Relaxed structures from a DFT study of B on Si's site next to S on O's site in SiO2 (P3221)

They can include metastable forms, forms that only their symmetry keeps from distorting, and reference structures, such as a clean host or a free molecule. Many lattices were held, and may come from another functional. Learned potentials proposed many of the starting structures, and made any amorphous part.

A supercell with the defect (1 B, 95 O, 1 S and 47 Si atoms, charge -1), relaxed in r2SCAN:
144
Lattice="-12.2981 4.2602 0 -2.4596 -12.7805 0 7.3788 4.2602 10.8321" pbc="T T T"
Si -13.463 -6.255 0.011
Si -3.606 -6.259 0
Si -8.548 2.265 0.086
O -7.087 -6.059 0.649
O -4.585 -1.724 0.574
O -11.944 2.459 0.635
O -4.635 -10.202 0.658
O -12.002 -6.016 0.65
O -2.157 -6.006 0.659
O -9.537 -1.771 0.65
O -7.058 2.514 0.652
O -12 -2.491 1.148
O -7.041 -2.42 1.054
O -2.175 -10.977 1.184
O -9.553 -6.803 1.166
O -4.608 -6.786 1.152
O -2.137 -2.456 1.152
O -4.6 1.783 1.2
O -9.489 1.871 1.341
Si -3.637 -10.722 1.821
Si -11 -6.514 1.819
Si -6.062 -6.538 1.802
Si -1.147 -6.517 1.818
Si -8.478 -2.274 1.76
Si -3.614 -2.229 1.764
Si -6.066 2.011 1.824
Si -11.001 2.017 1.868
O -6.569 -7.927 2.449
O -1.664 -7.909 2.443
O -8.914 -3.705 2.374
O -4.144 -3.61 2.411
O -1.695 0.662 2.446
O -11.566 -7.865 2.499
O 0.785 -3.64 2.481
O -6.589 0.626 2.462
O -10.889 -5.356 2.94
O -8.414 -1.18 2.948
O -3.565 -1.11 2.932
O -3.56 -9.617 3
O -5.969 -5.413 2.958
O -1.071 -5.409 2.99
O 1.272 -1.103 3.013
O -6.013 3.127 2.996
Si -9.921 -4.211 3.545
Si -7.523 -8.507 3.616
Si -2.583 -8.495 3.642
Si -5.035 -4.26 3.6
Si -7.516 -0.024 3.617
Si -2.626 0.019 3.6
Si -0.146 -4.265 3.653
Si -10.04 4.265 3.651
O -10.778 -2.955 4.058
O -8.439 -7.325 4.215
O -5.995 -3.131 4.249
O -3.464 -7.328 4.304
O -1.098 -3.111 4.259
O -8.475 1.098 4.268
O 1.327 1.125 4.328
O -3.557 1.165 4.252
O -1.636 -9.149 4.768
O -9.066 -4.838 4.771
O -4.077 -4.847 4.753
O 0.806 -4.839 4.818
O -6.569 -0.63 4.779
O -1.703 -0.617 4.764
O -9.085 3.6 4.772
O -4.144 3.665 4.799
Si -8.523 -6.222 5.396
Si 1.389 -6.249 5.381
Si -6.042 -2.015 5.419
Si -1.158 -1.989 5.42
Si -8.561 2.222 5.425
Si -3.612 2.276 5.424
Si -3.525 -6.198 5.475
Si 1.312 2.273 5.467
O -9.38 -1.741 5.93
O -7.073 -5.971 6.049
O -4.569 -1.776 6.03
O 0.306 -1.731 6.05
O 2.79 2.433 6.081
O -7.099 2.482 6.061
O -2.155 2.501 6.073
O -2.122 -5.893 6.164
O -4.621 -6.71 6.56
O -7.001 -2.505 6.624
O -2.132 -2.485 6.61
O 2.737 -2.546 6.589
O -4.619 1.76 6.577
O -7.041 5.995 6.551
O 0.309 1.824 6.65
S 0.345 -7.175 6.862
Si -6.07 -6.499 7.205
Si -8.502 -2.26 7.184
Si -3.603 -2.276 7.229
Si 1.269 -2.3 7.224
Si 3.81 1.947 7.231
Si -6.081 1.99 7.215
B -1.469 -6.416 7.333
Si -1.168 2.022 7.265
O -2.096 -7.621 7.813
O 0.686 -3.671 7.823
O -9.023 -3.639 7.842
O 3.296 0.54 7.841
O -4.147 4.886 7.826
O -4.152 -3.643 7.879
O -6.587 0.601 7.853
O -1.674 0.611 7.87
O -6.02 -5.411 8.401
O -1.299 -5.419 8.361
O 3.821 -5.4 8.359
O 1.377 -1.181 8.394
O -3.563 -1.148 8.387
O 3.928 3.018 8.433
O -6.005 3.109 8.378
O -1.156 3.117 8.447
Si -0.267 -4.362 8.949
Si 2.362 -8.545 9.014
Si -5.076 -4.274 9.046
Si -7.537 -0.008 9.011
Si -2.606 -0.022 9.031
Si 2.322 -0.024 9.004
Si -5.056 4.255 9.004
Si -0.252 4.344 9.018
O 1.411 1.168 9.593
O -1.11 -3.172 9.674
O -6.014 -3.135 9.702
O 3.849 -3.103 9.653
O -3.54 1.122 9.677
O -5.995 5.377 9.675
O 1.435 -7.489 9.786
O -1.23 5.286 9.897
O 0.864 3.703 10.027
O 0.727 -4.972 10.088
O 5.831 3.644 10.14
O -4.147 -4.901 10.21
O -1.676 -0.662 10.187
O -6.601 -0.622 10.176
O 3.231 -0.616 10.205
O -4.11 3.634 10.156
Si 1.346 2.33 10.719
Si 1.301 -6.276 10.829
Si -1.163 -2.056 10.827
Si -3.606 2.257 10.824
Si 6.27 2.258 10.818
